Relaxed structures from a DFT study of interstitial N at the coincidence interface of Al-terminated θ-CuAl2(001) with O-terminated α-quartz SiO2(0001)

They can include metastable forms and reference structures, such as a clean host or a free molecule. Learned potentials proposed many of the starting structures, and made any amorphous part.

A slab (Al60Cu30NO60Si25, net moment 0.7 μB), relaxed in r2SCAN with the first 33 atoms held:
176
Lattice="6.0007 6.0007 0 -12.0015 6.0007 0 0 0 34.44" pbc="T T F"
Si 0.973 8.276 14.96
Si -8.948 5.575 15.169
Si -3.844 6.82 15.224
Si -0.735 3.488 15.343
Si -7.188 10.127 15.366
O -0.461 8.734 15.455
O -10.153 6.341 15.935
O -2.442 6.659 16.078
O 3.544 3.689 16.25
O -8.274 4.513 16.232
O -5.091 6.608 16.162
O 2.003 7.923 16.155
O 0.512 3.317 16.334
O -2.027 3.926 16.295
Al -1.923 8.589 16.326
O -5.868 10.186 16.315
Al -11.251 5.637 17.222
Cu -9.641 8.009 17.177
Al -3.192 2.905 17.411
Al -2.028 5.475 17.397
Cu 2.129 6.307 17.576
Al 0.736 4.32 17.81
Al -5.433 6.169 17.845
Al 3.356 4.197 17.956
Al -7.807 4.883 18.028
Cu -5.854 8.768 18.124
Cu 0.384 1.928 18.578
Cu -5.693 3.621 18.627
Al 4.371 6.695 18.581
Al -0.073 6.829 18.58
Al -7.758 7.617 18.769
Cu -3.624 4.786 19.001
Al -4.044 9.908 18.999
O -9.67 5.186 4.97
N -9.53 4.978 6.057
O -4.388 9.572 6.454
O -0.717 0.738 6.552
O -3.309 3.987 6.569
O -7.885 7.708 6.606
O 1.62 5.675 6.748
O -11.223 6.703 7.153
O -2.211 4.083 7.748
O 2.682 5.765 7.951
Si -4.468 9.152 7.995
Si -0.506 0.546 8.143
Si -3.796 4.059 8.113
Si -7.513 7.873 8.145
Si 1.129 5.363 8.261
O -5.952 8.453 8.283
O -3.479 7.913 8.434
O -4.454 5.393 8.716
O -4.445 2.786 8.814
O 0.751 3.9 8.758
O -7.997 6.458 8.882
O -3.909 10.417 8.937
O -6.717 11.163 8.898
O 0.293 6.477 9.082
O -8.293 8.999 9.063
O -0.764 1.736 9.192
Si -3.853 6.725 9.439
Si -8.935 5.445 9.742
Si -0.08 3.04 9.848
Si 0.88 7.775 9.87
Si -7.509 10.145 9.866
O -2.507 6.292 10.216
O -1.245 3.962 10.453
O -4.951 7.195 10.532
O -7.897 4.599 10.664
O 3.405 4.986 10.707
O -0.275 8.533 10.684
O -9.898 6.261 10.793
O 1.986 7.229 10.908
O -6.431 9.488 10.895
O 0.891 2.574 11.054
Si -1.946 5.18 11.221
Si -5.683 8.211 11.526
Si -6.957 3.688 11.57
Si 2.705 6.021 11.7
Si -10.456 7.336 11.857
O -3.181 4.486 12.004
O -0.904 5.944 12.189
O -5.808 4.556 12.331
O -6.75 7.313 12.349
O 1.603 5.147 12.53
O -4.564 8.806 12.531
O 3.778 6.751 12.645
O -1.906 8.983 12.706
O 0.404 0.694 12.842
O -9.272 7.91 12.825
Si -4.373 4.635 13.066
Si 0.267 5.688 13.265
Si -3.328 9.239 13.407
Si -7.803 7.757 13.482
Si -0.987 0.794 13.663
O -4.06 6.051 13.834
O -9.473 4.77 13.877
O 0.757 7.031 13.976
O -7.173 9.108 14.113
O -4.279 3.473 14.167
O -0.385 4.697 14.352
O -1.069 2.17 14.511
O -7.863 6.659 14.682
O 4.781 5.626 14.752
O -3.391 8.403 14.861
Cu -1.886 8.473 18.867
Cu -9.753 6.346 19.189
Cu -1.035 4.27 19.515
Cu -4.09 7.399 19.542
Cu 2.036 7.694 19.586
Cu -7.026 10.354 19.697
Al -2.117 6.317 20.629
Al 0.945 5.435 20.755
Al -6.023 8.334 20.85
Al -0.189 2.289 20.899
Al 2.867 3.499 20.921
Al -5.123 5.413 20.864
Al -0.109 8.397 20.877
Al -3.11 3.508 21.032
Al 3.901 6.301 21.072
Al -7.959 6.366 21.063
Al -2.882 9.223 21.11
Al -4.901 11.162 21.144
Cu -10.081 7.372 21.898
Cu -1.022 4.393 22.005
Cu 1.915 7.4 22.038
Cu -6.997 4.369 22.103
Cu -4.046 7.323 22.096
Cu -7.019 10.319 22.119
Al 1.008 3.383 23.193
Al -3.051 5.335 23.241
Al -0.076 6.394 23.222
Al -8.036 8.296 23.236
Al -0.096 0.412 23.265
Al -2.003 2.323 23.258
Al -4.99 3.435 23.293
Al -9.075 5.294 23.316
Al 2.879 5.278 23.32
Al -6.079 6.404 23.319
Al -4.989 9.365 23.325
Al -1.964 8.285 23.392
Cu -1.022 4.353 24.422
Cu -10.057 7.345 24.429
Cu 1.963 7.356 24.447
Cu -7.029 4.358 24.537
Cu -4.042 7.342 24.515
Cu -7.044 10.333 24.5
Al -0.089 2.297 25.599
Al -3.08 3.412 25.616
Al 2.895 3.376 25.639
Al 1.013 5.301 25.613
Al -1.97 6.384 25.637
Al 4.006 6.398 25.64
Al -4.986 5.298 25.698
Al -8.01 6.417 25.657
Al -6.102 8.302 25.691
Al -0.07 8.293 25.668
Al -3.096 9.406 25.708
Al -4.999 11.305 25.651
Cu -1.031 4.335 26.878
Cu -10.065 7.35 26.918
Cu 1.973 7.348 26.908
Cu -7.055 10.356 26.945
Cu -7.036 4.341 26.993
Cu -4.046 7.349 26.976
Al -0.131 0.43 27.884
Al -1.965 2.287 27.869
Al -4.91 3.432 27.892
Al 1.018 3.426 27.872
Al -9.133 5.288 27.909
Al -3.077 5.259 27.891
Al 2.853 5.264 27.873
Al -0.048 6.345 27.916
Al -6.183 6.479 27.895
Al -1.896 8.189 27.88
Al -8.03 8.311 27.921
Al -4.966 9.454 27.913

A slab (Al60Cu30O60Si25, net moment 3.7 μB), relaxed in r2SCAN with the first 33 atoms held:
175
Lattice="6.0007 6.0007 0 -12.0015 6.0007 0 0 0 34.44" pbc="T T F"
Si 0.973 8.276 14.96
Si -8.948 5.575 15.169
Si -3.844 6.82 15.224
Si -0.735 3.488 15.343
Si -7.188 10.127 15.366
O -0.461 8.734 15.455
O -10.153 6.341 15.935
O -2.442 6.659 16.078
O 3.544 3.689 16.25
O -8.274 4.513 16.232
O -5.091 6.608 16.162
O 2.003 7.923 16.155
O 0.512 3.317 16.334
O -2.027 3.926 16.295
Al -1.923 8.589 16.326
O -5.868 10.186 16.315
Al -11.251 5.637 17.222
Cu -9.641 8.009 17.177
Al -3.192 2.905 17.411
Al -2.028 5.475 17.397
Cu 2.129 6.307 17.576
Al 0.736 4.32 17.81
Al -5.433 6.169 17.845
Al 3.356 4.197 17.956
Al -7.807 4.883 18.028
Cu -5.854 8.768 18.124
Cu 0.384 1.928 18.578
Cu -5.693 3.621 18.627
Al 4.371 6.695 18.581
Al -0.073 6.829 18.58
Al -7.758 7.617 18.769
Cu -3.624 4.786 19.001
Al -4.044 9.908 18.999
O -9.987 5.298 5.93
O -4.343 9.504 6.427
O -0.776 0.77 6.558
O -3.281 3.983 6.577
O -7.906 7.734 6.614
O 1.662 5.676 6.767
O 0.708 0.779 7.113
O -2.204 4.077 7.774
O 2.697 5.767 7.992
Si -4.464 9.153 7.979
Si -0.552 0.553 8.147
Si -3.796 4.063 8.11
Si -7.512 7.878 8.153
Si 1.137 5.363 8.269
O -5.955 8.456 8.285
O -3.477 7.926 8.455
O -4.454 5.4 8.707
O -4.458 2.792 8.804
O 0.749 3.898 8.756
O -8.006 6.459 8.872
O -3.926 10.435 8.917
O -6.712 11.159 8.883
O 0.293 6.476 9.081
O -8.291 8.998 9.081
O -0.773 1.737 9.205
Si -3.856 6.728 9.441
Si -8.941 5.443 9.733
Si -0.081 3.044 9.853
Si 0.879 7.779 9.864
Si -7.5 10.148 9.871
O -2.512 6.291 10.219
O -1.239 3.967 10.464
O -4.959 7.187 10.535
O -7.902 4.591 10.648
O 3.424 5.001 10.71
O -0.275 8.531 10.686
O -9.896 6.259 10.794
O 1.993 7.237 10.896
O -6.417 9.497 10.895
O 0.896 2.573 11.05
Si -1.95 5.183 11.226
Si -5.683 8.211 11.526
Si -6.96 3.689 11.565
Si 2.705 6.031 11.696
Si -10.457 7.333 11.857
O -3.185 4.484 12.005
O -0.913 5.951 12.197
O -5.813 4.56 12.325
O -6.76 7.319 12.343
O 1.596 5.154 12.513
O -4.564 8.799 12.534
O 3.768 6.76 12.652
O -1.908 8.988 12.704
O 0.397 0.693 12.836
O -9.278 7.908 12.829
Si -4.378 4.636 13.064
Si 0.265 5.69 13.263
Si -3.328 9.24 13.407
Si -7.806 7.758 13.482
Si -0.991 0.795 13.663
O -4.063 6.052 13.833
O -9.477 4.77 13.878
O 0.76 7.029 13.979
O -7.175 9.108 14.113
O -4.284 3.474 14.164
O -0.381 4.693 14.348
O -1.068 2.169 14.513
O 4.78 5.624 14.75
O -7.863 6.658 14.68
O -3.389 8.403 14.861
Cu -1.886 8.473 18.867
Cu -9.753 6.346 19.189
Cu -1.036 4.269 19.514
Cu -4.09 7.399 19.542
Cu 2.036 7.694 19.586
Cu -7.026 10.354 19.697
Al -2.117 6.317 20.629
Al 0.944 5.434 20.755
Al -6.023 8.334 20.85
Al -0.189 2.289 20.899
Al 2.867 3.499 20.921
Al -5.123 5.413 20.864
Al -0.109 8.397 20.877
Al -3.11 3.507 21.032
Al 3.9 6.301 21.072
Al -7.959 6.366 21.063
Al -2.882 9.223 21.11
Al -4.901 11.162 21.144
Cu -10.081 7.372 21.898
Cu -1.022 4.392 22.005
Cu 1.915 7.4 22.038
Cu -6.997 4.369 22.103
Cu -4.046 7.323 22.096
Cu -7.019 10.318 22.119
Al 1.008 3.382 23.193
Al -3.051 5.335 23.241
Al -0.076 6.393 23.221
Al -8.036 8.296 23.236
Al -0.097 0.411 23.265
Al -2.004 2.322 23.258
Al -4.99 3.435 23.293
Al -9.075 5.294 23.316
Al 2.879 5.277 23.32
Al -6.079 6.403 23.319
Al -4.989 9.365 23.325
Al -1.964 8.285 23.392
Cu -1.022 4.353 24.422
Cu -10.057 7.345 24.429
Cu 1.963 7.356 24.447
Cu -7.029 4.358 24.537
Cu -4.042 7.341 24.515
Cu -7.044 10.332 24.5
Al -0.089 2.296 25.599
Al -3.08 3.412 25.616
Al 2.895 3.376 25.639
Al 1.013 5.3 25.613
Al -1.971 6.383 25.637
Al 4.006 6.398 25.64
Al -4.986 5.298 25.698
Al -8.01 6.417 25.657
Al -6.102 8.302 25.691
Al -0.07 8.293 25.668
Al -3.096 9.406 25.708
Al -4.999 11.305 25.651
Cu -1.031 4.335 26.878
Cu -10.065 7.35 26.918
Cu 1.973 7.348 26.908
Cu -7.055 10.355 26.945
Cu -7.036 4.341 26.993
Cu -4.046 7.348 26.976
Al -0.131 0.43 27.884
Al -1.965 2.287 27.869
Al -4.911 3.431 27.892
Al 1.018 3.425 27.872
Al -9.133 5.287 27.909
Al -3.077 5.259 27.891
Al 2.853 5.264 27.873
Al -0.048 6.345 27.916
Al -6.183 6.478 27.895
Al -1.896 8.189 27.88
Al -8.03 8.311 27.921
Al -4.966 9.454 27.913

A slab (Al60Cu30NO60Si25, net moment 1.7 μB), relaxed in r2SCAN with the first 33 atoms held:
176
Lattice="6.0007 6.0007 0 -12.0015 6.0007 0 0 0 34.44" pbc="T T F"
Si 0.973 8.276 14.96
Si -8.948 5.575 15.169
Si -3.844 6.82 15.224
Si -0.735 3.488 15.343
Si -7.188 10.127 15.366
O -0.461 8.734 15.455
O -10.153 6.341 15.935
O -2.442 6.659 16.078
O 3.544 3.689 16.25
O -8.274 4.513 16.232
O -5.091 6.608 16.162
O 2.003 7.923 16.155
O 0.512 3.317 16.334
O -2.027 3.926 16.295
Al -1.923 8.589 16.326
O -5.868 10.186 16.315
Al -11.251 5.637 17.222
Cu -9.641 8.009 17.177
Al -3.192 2.905 17.411
Al -2.028 5.475 17.397
Cu 2.129 6.307 17.576
Al 0.736 4.32 17.81
Al -5.433 6.169 17.845
Al 3.356 4.197 17.956
Al -7.807 4.883 18.028
Cu -5.854 8.768 18.124
Cu 0.384 1.928 18.578
Cu -5.693 3.621 18.627
Al 4.371 6.695 18.581
Al -0.073 6.829 18.58
Al -7.758 7.617 18.769
Cu -3.624 4.786 19.001
Al -4.044 9.908 18.999
O -8.611 7.806 6.536
O -3.506 9.715 6.498
O -0.244 0.702 6.58
O -3.26 3.98 6.571
O 1.528 5.705 6.674
O -10.894 6.531 7.425
O -6.27 7.827 7.606
O -2.168 4.125 7.752
O 2.66 5.831 7.816
Si -4.079 9.252 7.902
Si -7.912 7.768 7.986
Si -3.75 4.032 8.112
O -5.756 9.099 8.077
Si -0.338 0.584 8.19
Si 1.133 5.42 8.216
O -3.462 7.804 8.327
O -4.454 5.33 8.74
O -4.352 2.747 8.833
O 0.85 3.962 8.79
O -8.241 6.419 8.813
O 5.196 5.302 8.98
O -8.242 8.998 8.995
O -0.694 1.845 9.111
O 0.286 6.512 9.061
O -3.824 10.294 9.143
Si -3.897 6.705 9.399
Si -0.033 3.113 9.841
Si -7.516 10.153 9.836
Si -8.956 5.436 9.856
Si 0.895 7.782 9.874
O -2.596 6.333 10.29
O -1.212 4.042 10.409
O -5.058 7.266 10.376
O -7.798 4.746 10.749
O 3.325 4.902 10.688
O -0.261 8.588 10.652
O -9.935 6.252 10.875
O 1.954 7.191 10.938
O -6.46 9.521 10.895
O 0.881 2.593 11.074
Si -1.941 5.212 11.225
Si -5.688 8.239 11.475
Si -6.909 3.724 11.588
Si 2.693 5.968 11.693
Si -10.467 7.372 11.904
O -3.109 4.445 12.045
O -0.888 5.976 12.184
O -5.742 4.555 12.348
O -6.725 7.334 12.338
O -4.513 8.785 12.452
O 1.603 5.12 12.565
O 3.804 6.693 12.607
O -1.878 9.013 12.703
O -9.253 7.946 12.831
O 0.414 0.738 12.905
Si -4.315 4.62 13.085
Si 0.266 5.691 13.271
Si -3.318 9.238 13.384
Si -7.78 7.762 13.475
Si -1.006 0.797 13.673
O -4.027 6.045 13.836
O -9.486 4.76 13.883
O 0.762 7.033 13.978
O -7.145 9.104 14.12
O -4.253 3.468 14.193
O -0.399 4.7 14.351
O -1.114 2.176 14.515
O -7.861 6.65 14.663
O 4.765 5.63 14.766
O -3.393 8.397 14.838
Cu -1.885 8.473 18.868
Cu -9.75 6.344 19.187
Cu -1.033 4.271 19.504
Cu -4.096 7.403 19.543
Cu 2.037 7.704 19.572
Cu -7.023 10.354 19.702
Al -2.118 6.323 20.617
Al 0.959 5.432 20.742
Al -0.169 2.293 20.901
Al 2.884 3.493 20.948
Al -5.113 5.418 20.878
Al -6.018 8.343 20.859
Al -0.106 8.416 20.871
Al -3.098 3.506 21.019
Al 3.91 6.294 21.076
Al -7.964 6.387 21.082
Al -2.87 9.227 21.106
Al -4.892 11.165 21.155
Cu -10.079 7.37 21.933
Cu -1.014 4.397 21.985
Cu 1.924 7.406 22.014
Cu -6.999 4.388 22.113
Cu -4.046 7.338 22.1
Cu -7.005 10.32 22.14
Al -1.983 2.316 23.238
Al 1.019 3.384 23.208
Al -3.045 5.346 23.22
Al -0.063 6.397 23.201
Al -0.079 0.403 23.305
Al -4.985 3.447 23.273
Al -9.072 5.3 23.346
Al 2.893 5.272 23.328
Al -6.076 6.417 23.342
Al -8.033 8.306 23.284
Al -4.977 9.372 23.348
Al -1.962 8.301 23.399
Cu -1.017 4.351 24.391
Cu 1.981 7.368 24.411
Cu -10.046 7.348 24.478
Cu -4.025 7.348 24.526
Cu -7.025 10.33 24.537
Cu -7.023 4.363 24.551
Al -0.062 2.318 25.614
Al -3.07 3.421 25.569
Al 1.011 5.324 25.59
Al -1.947 6.372 25.586
Al 4.003 6.383 25.643
Al -0.044 8.286 25.612
Al 2.889 3.406 25.676
Al -4.971 5.3 25.689
Al -7.991 6.407 25.685
Al -6.065 8.293 25.715
Al -4.976 11.301 25.694
Al -3.049 9.374 25.785
Cu -1.009 4.338 26.822
Cu 1.989 7.356 26.842
Cu -7.01 4.282 27.023
Cu -3.968 7.333 27.005
Cu -10.038 7.382 26.991
Cu -7.063 10.35 27.003
Al -0.141 0.459 27.913
Al -1.992 2.333 27.856
Al -4.881 3.399 27.887
Al -3.024 5.233 27.889
Al -9.108 5.276 27.939
Al -6.078 6.392 27.94
Al -1.614 7.928 27.859
Al -7.91 8.221 27.906
Al -4.943 9.438 27.944
Al 0.953 3.363 28.006
Al 2.985 5.401 28.036
Al 0.293 6.031 28.219
N 1.52 4.818 28.958
